Relaxed structures from a DFT study of C at the coincidence interface of Rh(111) with N-terminated WC-type TaN(0001)

They can include metastable forms and reference structures, such as a clean host or a free molecule. Learned potentials proposed many of the starting structures, and made any amorphous part.

A periodic cell (CN52Rh95Ta39), relaxed in r2SCAN with the first 42 atoms held:
187
Lattice="10.7495 0 0 -5.3747 9.3093 0 -5.3747 3.1031 22.7178" pbc="T T T"
Ta 5.364 3.093 19.242
Ta -2.479 3.802 19.221
Ta 3.282 5.258 19.212
Ta -4.564 5.951 19.209
Ta -1.654 6.655 19.212
Ta 1.223 7.398 19.221
Ta -6.622 8.13 19.209
Ta -3.706 8.823 19.209
Ta -0.821 9.541 19.242
Ta -8.687 10.27 19.242
Ta -5.771 10.991 19.212
Ta -2.888 11.704 19.221
Ta 0.41 4.532 19.253
N -2.947 5.473 20.343
N 2.905 6.968 20.343
N -4.964 7.635 20.312
N -4.101 10.463 20.343
N -0.821 3.292 20.441
N 2.099 4.085 20.441
N -5.826 4.811 20.35
N -0.047 6.218 20.441
N -2.087 8.3 20.35
N 0.832 9.041 20.45
N -6.979 9.793 20.35
N -1.27 11.221 20.45
N -9.081 11.952 20.45
Rh 0.444 7.637 22.11
Rh -7.671 12.317 22.11
Rh -2.291 12.259 22.11
Rh 1.814 5.198 22.228
Rh -6.22 5.251 22.236
Rh -3.533 5.37 22.234
Rh -0.868 5.414 22.228
Rh -7.641 7.527 22.234
Rh -2.272 7.739 22.236
Rh -9.038 9.901 22.182
Rh -6.401 9.914 22.236
Rh -3.719 10.006 22.234
Rh -0.965 10.03 22.182
Rh -10.265 12.283 22.182
Rh -5.089 12.293 22.228
Rh -4.964 7.635 22.28
Rh 8.489 1.438 1.684
Rh 0.441 1.451 1.691
Rh 3.115 1.469 1.675
Rh 5.782 1.45 1.691
Rh -0.925 3.766 1.703
Rh 1.757 3.797 1.702
Rh 4.442 3.805 1.679
Rh 7.128 3.754 1.672
Rh -2.302 6.082 1.688
Rh 0.387 6.101 1.701
Rh 3.077 6.136 1.687
Rh 5.767 6.099 1.658
Rh -3.611 8.431 1.664
Rh -0.962 8.424 1.682
Rh 1.726 8.442 1.671
Rh 4.436 8.454 1.657
Rh -0.947 0.689 3.865
Rh 1.747 0.692 3.872
Rh 4.44 0.698 3.865
Rh 7.12 0.691 3.864
Rh -2.289 3.014 3.875
Rh 0.403 3.017 3.882
Rh 3.101 3.02 3.866
Rh 5.787 3.017 3.859
Rh -3.628 5.346 3.87
Rh -0.946 5.346 3.88
Rh 4.445 5.35 3.856
Rh 1.749 5.356 3.881
Rh -4.971 7.677 3.859
Rh -2.28 7.68 3.873
Rh 0.406 7.684 3.87
Rh 3.094 7.681 3.864
Rh 3.085 4.591 6.032
Rh -3.634 6.913 6.048
Rh 4.434 6.92 6.042
Rh -0.942 2.263 6.066
Rh 1.76 2.253 6.052
Rh 4.427 2.251 6.07
Rh 7.114 2.262 6.087
Rh -2.291 4.579 6.07
Rh 0.405 4.589 6.071
Rh 5.77 4.594 6.059
Rh -0.945 6.912 6.052
Rh 1.738 6.917 6.072
Rh -2.279 9.233 6.061
Rh 0.402 9.242 6.079
Rh -4.972 9.252 6.055
Rh 3.084 9.251 6.072
Rh 4.483 3.766 8.23
Rh -2.276 6.194 8.243
Rh 5.8 6.168 8.237
Rh -3.642 8.495 8.234
Rh 4.427 8.473 8.242
Rh 0.357 1.51 8.254
Rh 3.063 1.467 8.267
Rh 5.77 1.491 8.271
Rh 8.438 1.514 8.272
Rh 1.65 3.801 8.263
Rh 7.112 3.847 8.283
Rh -0.99 3.872 8.281
Rh 0.392 6.19 8.26
Rh 3.068 6.189 8.262
Rh -0.925 8.506 8.274
Rh 1.752 8.491 8.276
C 3.083 4.566 9.372
Rh -3.561 5.451 10.435
Rh -0.864 5.53 10.426
Rh -4.966 7.709 10.38
Rh -2.279 7.797 10.408
Rh -6.375 10.026 10.438
Rh -3.724 10.067 10.411
Rh 5.835 3.04 10.507
Rh -2.315 3.136 10.53
Rh 0.251 3.096 10.48
Rh 4.476 5.361 10.527
Rh 0.483 7.73 10.502
Rh 3.118 7.686 10.451
Rh 1.733 10.011 10.482
Rh -0.988 10.104 10.502
Rh 2.913 3.074 10.636
N 4.128 1.871 12.23
N 7.042 2.608 12.2
N -0.816 3.257 12.23
N -0.027 6.158 12.203
N 0.829 9.025 12.193
N 2.1 3.976 12.274
N 4.973 4.779 12.322
N -2.937 5.459 12.314
N 2.914 6.907 12.266
N -4.958 7.617 12.346
N -2.1 8.285 12.311
N -6.982 9.762 12.302
N -4.089 10.428 12.33
Ta 5.379 3.063 13.434
Ta -2.475 3.772 13.433
Ta 0.422 4.497 13.386
Ta 3.288 5.215 13.423
Ta -1.637 6.624 13.428
Ta 1.232 7.361 13.401
Ta -6.631 8.094 13.438
Ta -0.811 9.506 13.416
Ta 2.066 10.238 13.416
Ta 2.499 2.358 13.463
Ta -4.551 5.927 13.464
Ta -3.707 8.792 13.463
Ta -5.768 10.956 13.45
N -3.718 2.594 14.907
N -0.819 3.314 14.915
N 2.068 4.039 14.928
N 4.961 4.741 14.934
N -2.89 5.446 14.932
N 0 6.172 14.905
N 2.878 6.903 14.916
N -4.965 7.615 14.943
N -2.054 8.326 14.929
N 0.823 9.047 14.901
N -7.037 9.769 14.927
N -4.121 10.483 14.944
N -1.223 11.195 14.921
Ta 2.487 2.371 16.338
Ta 5.377 3.081 16.335
Ta -2.478 3.794 16.329
Ta 0.414 4.515 16.326
Ta 3.303 5.234 16.325
Ta -4.55 5.942 16.332
Ta -1.65 6.656 16.324
Ta 1.235 7.381 16.318
Ta -6.622 8.1 16.325
Ta -3.714 8.812 16.332
Ta -0.823 9.528 16.33
Ta 2.065 10.244 16.328
Ta -5.784 10.964 16.331
N -0.817 3.329 17.741
N 2.061 4.056 17.742
N 4.952 4.754 17.731
N -2.896 5.457 17.723
N -0.005 6.185 17.738
N 2.876 6.921 17.719
N -4.964 7.625 17.717
N -2.057 8.336 17.729
N 0.82 9.058 17.75
N -7.033 9.781 17.729
N -4.117 10.496 17.726
N -3.72 2.605 17.753
N -1.234 11.208 17.755

A periodic cell (CN52Rh96Ta39), relaxed in r2SCAN with the first 42 atoms held:
188
Lattice="10.7495 0 0 -5.3747 9.3093 0 -5.3747 3.1031 22.7178" pbc="T T T"
Ta 5.364 3.093 19.242
Ta -2.479 3.802 19.221
Ta 3.282 5.258 19.212
Ta -4.564 5.951 19.209
Ta -1.654 6.655 19.212
Ta 1.223 7.398 19.221
Ta -6.622 8.13 19.209
Ta -3.706 8.823 19.209
Ta -0.821 9.541 19.242
Ta -8.687 10.27 19.242
Ta -5.771 10.991 19.212
Ta -2.888 11.704 19.221
Ta 0.41 4.532 19.253
N -2.947 5.473 20.343
N 2.905 6.968 20.343
N -4.964 7.635 20.312
N -4.101 10.463 20.343
N -0.821 3.292 20.441
N 2.099 4.085 20.441
N -5.826 4.811 20.35
N -0.047 6.218 20.441
N -2.087 8.3 20.35
N 0.832 9.041 20.45
N -6.979 9.793 20.35
N -1.27 11.221 20.45
N -9.081 11.952 20.45
Rh 0.444 7.637 22.11
Rh -7.671 12.317 22.11
Rh -2.291 12.259 22.11
Rh 1.814 5.198 22.228
Rh -6.22 5.251 22.236
Rh -3.533 5.37 22.234
Rh -0.868 5.414 22.228
Rh -7.641 7.527 22.234
Rh -2.272 7.739 22.236
Rh -9.038 9.901 22.182
Rh -6.401 9.914 22.236
Rh -3.719 10.006 22.234
Rh -0.965 10.03 22.182
Rh -10.265 12.283 22.182
Rh -5.089 12.293 22.228
Rh -4.964 7.635 22.28
Rh 5.776 6.07 1.646
Rh 0.45 1.423 1.683
Rh 3.124 1.441 1.667
Rh 5.79 1.427 1.688
Rh 8.496 1.412 1.679
Rh -0.917 3.739 1.698
Rh 7.136 3.728 1.667
Rh 1.765 3.771 1.697
Rh 4.449 3.779 1.678
Rh -2.291 6.051 1.682
Rh 0.396 6.077 1.698
Rh 3.087 6.112 1.684
Rh -3.598 8.399 1.65
Rh -0.95 8.396 1.68
Rh 1.735 8.418 1.67
Rh 4.444 8.426 1.651
Rh -4.957 7.631 3.847
Rh -0.931 0.64 3.85
Rh 1.766 0.64 3.855
Rh 7.133 0.644 3.859
Rh 4.454 0.651 3.854
Rh -2.277 2.968 3.865
Rh 0.419 2.971 3.867
Rh 3.119 2.976 3.858
Rh 5.799 2.971 3.857
Rh -3.618 5.305 3.859
Rh -0.932 5.307 3.87
Rh 1.767 5.313 3.872
Rh 4.459 5.306 3.851
Rh -2.268 7.636 3.854
Rh 0.421 7.639 3.868
Rh 3.11 7.635 3.862
Rh -0.93 2.21 6.038
Rh 1.771 2.199 6.016
Rh -2.278 4.521 6.049
Rh 0.41 4.527 6.043
Rh 3.114 4.526 6.041
Rh 5.792 4.52 6.048
Rh -3.609 6.84 6.032
Rh -0.918 6.852 6.05
Rh 4.45 6.858 6.036
Rh -4.94 9.176 6.035
Rh 4.457 2.199 6.067
Rh 7.135 2.196 6.074
Rh 1.763 6.863 6.06
Rh -2.261 9.168 6.05
Rh 0.425 9.182 6.08
Rh 3.109 9.191 6.062
Rh 0.324 1.374 8.181
Rh 3.167 1.369 8.223
Rh -0.982 3.796 8.234
Rh 1.768 3.8 8.19
Rh -2.247 6.111 8.229
Rh 0.462 6.098 8.248
Rh 3.147 6.058 8.235
Rh 5.809 6.075 8.218
Rh -3.608 8.37 8.223
Rh 4.448 8.384 8.23
Rh 5.812 1.419 8.259
Rh 8.452 1.437 8.27
Rh 4.492 3.735 8.253
Rh 7.137 3.765 8.265
Rh -0.886 8.407 8.273
Rh 1.789 8.401 8.27
C 1.741 2.192 9.351
Rh 1.857 5.221 10.45
Rh 4.535 5.245 10.404
Rh -3.545 5.372 10.423
Rh -0.849 5.411 10.395
Rh 3.161 7.538 10.436
Rh -4.954 7.614 10.378
Rh -2.238 7.684 10.424
Rh -6.401 9.906 10.429
Rh 0.262 3.011 10.461
Rh 5.858 2.973 10.475
Rh -2.292 3.062 10.535
Rh 0.524 7.587 10.546
Rh -3.7 9.903 10.525
Rh -0.886 9.94 10.501
Rh 1.752 9.916 10.489
Rh 3.126 2.915 10.611
N 4.126 1.911 12.217
N 7.033 2.632 12.201
N 2.105 4.103 12.24
N -0.062 6.222 12.225
N 0.819 9.056 12.196
N -0.832 3.288 12.251
N 4.918 4.828 12.309
N -2.957 5.476 12.314
N 2.899 6.97 12.318
N -2.105 8.309 12.303
N -6.976 9.783 12.314
N -4.965 7.639 12.351
N -4.123 10.462 12.361
Ta 5.361 3.101 13.417
Ta -2.49 3.799 13.439
Ta 0.403 4.533 13.405
Ta -1.662 6.656 13.441
Ta 1.21 7.404 13.434
Ta -0.833 9.543 13.421
Ta 2.057 10.269 13.417
Ta 2.483 2.398 13.453
Ta 3.277 5.263 13.459
Ta -4.57 5.951 13.454
Ta -6.631 8.13 13.455
Ta -3.71 8.823 13.472
Ta -5.788 10.994 13.47
N -3.731 2.615 14.908
N -0.828 3.34 14.926
N 2.053 4.064 14.924
N 4.947 4.764 14.933
N -2.904 5.467 14.935
N -0.015 6.196 14.917
N 2.866 6.933 14.938
N -4.969 7.635 14.948
N -2.063 8.352 14.933
N 0.811 9.072 14.905
N -7.044 9.793 14.936
N -1.242 11.221 14.913
N -4.124 10.511 14.951
Ta 2.48 2.389 16.337
Ta 5.368 3.098 16.331
Ta -2.487 3.81 16.331
Ta 0.406 4.533 16.332
Ta 3.293 5.253 16.334
Ta -4.557 5.957 16.331
Ta -1.66 6.673 16.329
Ta 1.226 7.4 16.33
Ta -6.627 8.119 16.332
Ta -3.72 8.83 16.337
Ta -0.831 9.547 16.332
Ta 2.057 10.263 16.331
Ta -5.79 10.982 16.338
N -0.823 3.34 17.744
N 2.057 4.065 17.745
N 4.949 4.763 17.731
N -2.902 5.467 17.724
N -0.011 6.195 17.742
N 2.872 6.933 17.724
N -4.967 7.634 17.718
N -2.061 8.348 17.731
N -7.038 9.793 17.732
N -4.12 10.508 17.728
N -3.727 2.615 17.753
N 0.815 9.071 17.753
N -1.238 11.22 17.754

A periodic cell (CN52Rh96Ta39), relaxed in r2SCAN with the first 42 atoms held:
188
Lattice="10.7495 0 0 -5.3747 9.3093 0 -5.3747 3.1031 22.7178" pbc="T T T"
Ta 5.364 3.093 19.242
Ta -2.479 3.802 19.221
Ta 3.282 5.258 19.212
Ta -4.564 5.951 19.209
Ta -1.654 6.655 19.212
Ta 1.223 7.398 19.221
Ta -6.622 8.13 19.209
Ta -3.706 8.823 19.209
Ta -0.821 9.541 19.242
Ta -8.687 10.27 19.242
Ta -5.771 10.991 19.212
Ta -2.888 11.704 19.221
Ta 0.41 4.532 19.253
N -2.947 5.473 20.343
N 2.905 6.968 20.343
N -4.964 7.635 20.312
N -4.101 10.463 20.343
N -0.821 3.292 20.441
N 2.099 4.085 20.441
N -5.826 4.811 20.35
N -0.047 6.218 20.441
N -2.087 8.3 20.35
N 0.832 9.041 20.45
N -6.979 9.793 20.35
N -1.27 11.221 20.45
N -9.081 11.952 20.45
Rh 0.444 7.637 22.11
Rh -7.671 12.317 22.11
Rh -2.291 12.259 22.11
Rh 1.814 5.198 22.228
Rh -6.22 5.251 22.236
Rh -3.533 5.37 22.234
Rh -0.868 5.414 22.228
Rh -7.641 7.527 22.234
Rh -2.272 7.739 22.236
Rh -9.038 9.901 22.182
Rh -6.401 9.914 22.236
Rh -3.719 10.006 22.234
Rh -0.965 10.03 22.182
Rh -10.265 12.283 22.182
Rh -5.089 12.293 22.228
Rh -4.964 7.635 22.28
Rh 5.77 6.074 1.649
Rh -3.603 8.405 1.649
Rh 4.438 8.432 1.649
Rh 0.445 1.429 1.685
Rh 3.12 1.446 1.665
Rh 5.784 1.429 1.683
Rh 8.491 1.416 1.679
Rh -0.921 3.744 1.699
Rh 7.131 3.731 1.669
Rh 1.76 3.773 1.698
Rh 4.443 3.781 1.678
Rh -2.295 6.056 1.683
Rh 0.392 6.081 1.698
Rh 3.081 6.116 1.684
Rh -0.957 8.404 1.673
Rh 1.729 8.423 1.668
Rh 4.452 5.307 3.846
Rh -4.962 7.641 3.839
Rh -2.278 7.645 3.85
Rh -0.938 0.653 3.851
Rh 1.755 0.653 3.857
Rh 4.443 0.66 3.856
Rh 7.125 0.657 3.854
Rh -2.281 2.98 3.868
Rh 0.411 2.977 3.876
Rh 3.104 2.979 3.863
Rh 5.793 2.979 3.854
Rh -3.623 5.311 3.856
Rh -0.941 5.31 3.875
Rh 1.756 5.315 3.87
Rh 0.407 7.645 3.861
Rh 3.097 7.644 3.854
Rh 3.102 4.521 6.036
Rh 5.773 4.519 6.045
Rh -3.615 6.868 6.026
Rh -0.932 6.865 6.041
Rh 4.436 6.867 6
Rh -4.95 9.194 6.035
Rh -2.262 9.193 6.044
Rh 3.086 9.201 6.048
Rh -0.934 2.213 6.053
Rh 1.763 2.209 6.053
Rh 4.445 2.197 6.063
Rh 7.126 2.207 6.073
Rh -2.283 4.528 6.061
Rh 0.41 4.536 6.052
Rh 1.746 6.877 6.054
Rh 0.409 9.197 6.064
Rh 0.38 1.442 8.232
Rh 1.743 3.714 8.245
Rh -0.965 3.791 8.243
Rh 3.042 6.021 8.177
Rh 5.871 6.046 8.16
Rh -2.25 6.134 8.23
Rh 0.426 6.108 8.24
Rh -3.585 8.446 8.214
Rh 4.434 8.495 8.176
Rh 3.088 1.424 8.269
Rh 5.785 1.433 8.254
Rh 8.438 1.457 8.274
Rh 4.447 3.688 8.251
Rh 7.129 3.763 8.274
Rh -0.91 8.441 8.264
Rh 1.734 8.436 8.259
C 4.458 6.849 9.299
Rh 0.279 2.994 10.397
Rh 1.759 5.182 10.42
Rh -3.529 5.373 10.436
Rh -0.878 5.436 10.405
Rh -2.261 7.727 10.415
Rh -6.379 10.001 10.446
Rh -3.714 9.998 10.412
Rh 3.012 2.936 10.541
Rh 5.842 2.976 10.475
Rh 4.495 5.199 10.459
Rh 0.485 7.612 10.537
Rh 3.083 7.586 10.516
Rh -4.914 7.674 10.457
Rh 1.729 9.924 10.486
Rh -0.965 10.018 10.497
Rh -2.29 3.085 10.56
N 4.117 1.909 12.202
N 7.038 2.627 12.202
N -0.825 3.282 12.223
N 2.11 4.094 12.226
N -0.058 6.223 12.226
N 0.82 9.054 12.203
N 4.937 4.81 12.334
N -2.954 5.479 12.326
N -2.105 8.298 12.309
N -6.982 9.786 12.313
N -4.103 10.45 12.315
N 2.897 6.963 12.358
N -4.955 7.639 12.391
Ta 2.49 2.396 13.432
Ta 5.366 3.089 13.421
Ta -2.479 3.796 13.437
Ta 0.41 4.53 13.4
Ta -1.653 6.653 13.449
Ta 1.211 7.403 13.448
Ta -0.827 9.539 13.416
Ta 2.06 10.266 13.422
Ta -5.769 10.992 13.445
Ta 3.281 5.251 13.462
Ta -4.561 5.942 13.475
Ta -6.629 8.135 13.472
Ta -3.698 8.83 13.47
N -3.725 2.612 14.909
N -0.821 3.337 14.916
N 2.059 4.061 14.919
N 4.952 4.759 14.942
N -2.899 5.463 14.941
N -0.01 6.194 14.919
N 2.87 6.93 14.949
N -2.058 8.351 14.935
N 0.814 9.072 14.91
N -7.038 9.792 14.936
N -4.118 10.51 14.937
N -1.237 11.219 14.908
N -4.966 7.635 14.957
Ta 2.482 2.388 16.33
Ta 5.371 3.096 16.333
Ta -2.483 3.807 16.331
Ta 0.409 4.531 16.33
Ta 3.296 5.25 16.336
Ta -4.554 5.956 16.338
Ta -1.656 6.671 16.332
Ta 1.229 7.398 16.334
Ta -6.624 8.118 16.338
Ta -3.716 8.829 16.336
Ta -0.828 9.546 16.331
Ta 2.061 10.262 16.332
Ta -5.785 10.981 16.331
N -0.82 3.338 17.742
N 2.058 4.062 17.743
N 4.951 4.761 17.733
N -2.899 5.465 17.725
N -0.009 6.193 17.743
N 2.873 6.931 17.727
N -4.964 7.635 17.721
N -2.059 8.348 17.732
N -7.035 9.795 17.732
N -4.118 10.508 17.725
N -3.724 2.614 17.754
N 0.816 9.07 17.754
N -1.237 11.219 17.753

A periodic cell (CN52Rh95Ta39), relaxed in r2SCAN with the first 42 atoms held:
187
Lattice="10.7495 0 0 -5.3747 9.3093 0 -5.3747 3.1031 22.7178" pbc="T T T"
Ta 5.364 3.093 19.242
Ta -2.479 3.802 19.221
Ta 3.282 5.258 19.212
Ta -4.564 5.951 19.209
Ta -1.654 6.655 19.212
Ta 1.223 7.398 19.221
Ta -6.622 8.13 19.209
Ta -3.706 8.823 19.209
Ta -0.821 9.541 19.242
Ta -8.687 10.27 19.242
Ta -5.771 10.991 19.212
Ta -2.888 11.704 19.221
Ta 0.41 4.532 19.253
N -2.947 5.473 20.343
N 2.905 6.968 20.343
N -4.964 7.635 20.312
N -4.101 10.463 20.343
N -0.821 3.292 20.441
N 2.099 4.085 20.441
N -5.826 4.811 20.35
N -0.047 6.218 20.441
N -2.087 8.3 20.35
N 0.832 9.041 20.45
N -6.979 9.793 20.35
N -1.27 11.221 20.45
N -9.081 11.952 20.45
Rh 0.444 7.637 22.11
Rh -7.671 12.317 22.11
Rh -2.291 12.259 22.11
Rh 1.814 5.198 22.228
Rh -6.22 5.251 22.236
Rh -3.533 5.37 22.234
Rh -0.868 5.414 22.228
Rh -7.641 7.527 22.234
Rh -2.272 7.739 22.236
Rh -9.038 9.901 22.182
Rh -6.401 9.914 22.236
Rh -3.719 10.006 22.234
Rh -0.965 10.03 22.182
Rh -10.265 12.283 22.182
Rh -5.089 12.293 22.228
Rh -4.964 7.635 22.28
Rh 0.441 1.43 1.691
Rh 3.114 1.45 1.671
Rh 5.782 1.433 1.686
Rh 8.491 1.419 1.681
Rh -0.923 3.744 1.701
Rh 7.128 3.735 1.67
Rh 1.756 3.778 1.702
Rh 4.439 3.786 1.681
Rh -2.299 6.058 1.686
Rh 0.389 6.083 1.701
Rh 3.079 6.118 1.687
Rh 5.767 6.078 1.654
Rh -3.608 8.409 1.655
Rh -0.96 8.404 1.679
Rh 1.727 8.425 1.67
Rh 4.437 8.435 1.657
Rh -0.944 0.658 3.863
Rh 1.747 0.658 3.864
Rh 4.434 0.667 3.852
Rh 7.12 0.661 3.853
Rh -2.29 2.991 3.872
Rh 0.405 2.991 3.891
Rh 3.1 2.991 3.87
Rh 5.784 2.99 3.857
Rh -3.632 5.318 3.866
Rh -0.948 5.319 3.878
Rh 1.756 5.322 3.877
Rh 4.448 5.318 3.861
Rh -4.968 7.644 3.856
Rh -2.287 7.648 3.855
Rh 0.404 7.646 3.865
Rh 3.101 7.646 3.862
Rh -3.631 6.866 6.047
Rh -4.965 9.205 6.048
Rh -2.287 9.207 6.046
Rh 0.403 9.198 6.035
Rh -0.934 2.224 6.057
Rh 1.75 2.224 6.061
Rh 4.424 2.209 6.066
Rh 7.131 2.212 6.067
Rh -2.288 4.538 6.067
Rh 0.405 4.547 6.061
Rh 3.089 4.547 6.053
Rh 5.771 4.535 6.068
Rh -0.937 6.871 6.06
Rh 1.741 6.878 6.057
Rh 4.429 6.879 6.051
Rh 3.093 9.218 6.052
Rh 0.36 1.445 8.249
Rh 5.782 1.515 8.213
Rh -2.262 6.11 8.249
Rh 3.12 6.061 8.245
Rh 5.788 6.094 8.232
Rh -3.635 8.429 8.234
Rh -0.969 8.388 8.248
Rh 4.432 8.429 8.236
Rh 3.044 1.446 8.262
Rh 8.466 1.471 8.266
Rh 1.735 3.739 8.257
Rh 4.432 3.743 8.275
Rh -0.969 3.813 8.272
Rh 7.127 3.789 8.283
Rh 0.451 6.078 8.257
Rh 1.804 8.37 8.256
C 0.39 9.224 9.355
Rh 0.275 3.052 10.427
Rh 1.83 5.226 10.419
Rh 4.499 5.25 10.428
Rh -3.549 5.38 10.417
Rh 3.147 7.531 10.444
Rh -4.978 7.647 10.387
Rh -2.331 7.712 10.439
Rh -6.399 9.964 10.418
Rh -3.729 10 10.418
Rh 3.012 2.947 10.513
Rh 5.836 3.001 10.51
Rh -2.293 3.09 10.54
Rh -0.785 5.609 10.455
Rh 1.726 9.796 10.628
Rh -1.017 10 10.562
N 4.13 1.912 12.226
N 7.035 2.627 12.208
N -0.835 3.271 12.216
N 2.106 4.081 12.228
N -0.013 6.192 12.243
N 4.942 4.821 12.306
N -2.944 5.468 12.304
N 2.873 6.954 12.304
N -4.964 7.628 12.35
N -2.086 8.314 12.298
N 0.87 9.055 12.291
N -7.019 9.781 12.298
N -4.097 10.458 12.313
Ta 2.494 2.391 13.436
Ta 5.371 3.094 13.428
Ta -2.48 3.793 13.43
Ta 0.407 4.511 13.4
Ta 3.284 5.254 13.442
Ta -1.644 6.645 13.412
Ta 1.212 7.388 13.432
Ta -6.625 8.121 13.445
Ta -0.815 9.541 13.428
Ta -5.769 10.972 13.436
Ta -4.555 5.942 13.459
Ta -3.705 8.82 13.456
Ta 2.058 10.269 13.455
N -3.726 2.617 14.919
N -0.82 3.326 14.913
N 2.061 4.055 14.916
N 4.956 4.758 14.931
N -2.893 5.461 14.93
N -0.014 6.185 14.918
N 2.88 6.92 14.93
N -4.963 7.631 14.942
N -2.059 8.345 14.928
N 0.814 9.068 14.932
N -7.031 9.782 14.932
N -4.117 10.502 14.932
N -1.236 11.214 14.914
Ta 2.483 2.384 16.33
Ta 5.372 3.095 16.335
Ta -2.48 3.806 16.329
Ta 0.41 4.526 16.328
Ta 3.299 5.247 16.328
Ta -4.551 5.954 16.33
Ta -1.656 6.668 16.324
Ta 1.231 7.392 16.328
Ta -6.621 8.112 16.328
Ta -3.716 8.824 16.329
Ta -0.828 9.542 16.336
Ta 2.062 10.258 16.341
Ta -5.783 10.975 16.328
N -0.819 3.335 17.741
N 2.06 4.061 17.742
N 4.952 4.762 17.731
N -2.898 5.464 17.722
N -0.009 6.191 17.741
N 2.875 6.928 17.723
N -4.964 7.632 17.716
N -2.06 8.344 17.73
N -7.032 9.79 17.731
N -4.118 10.505 17.723
N -3.723 2.614 17.755
N 0.817 9.066 17.756
N -1.237 11.217 17.754
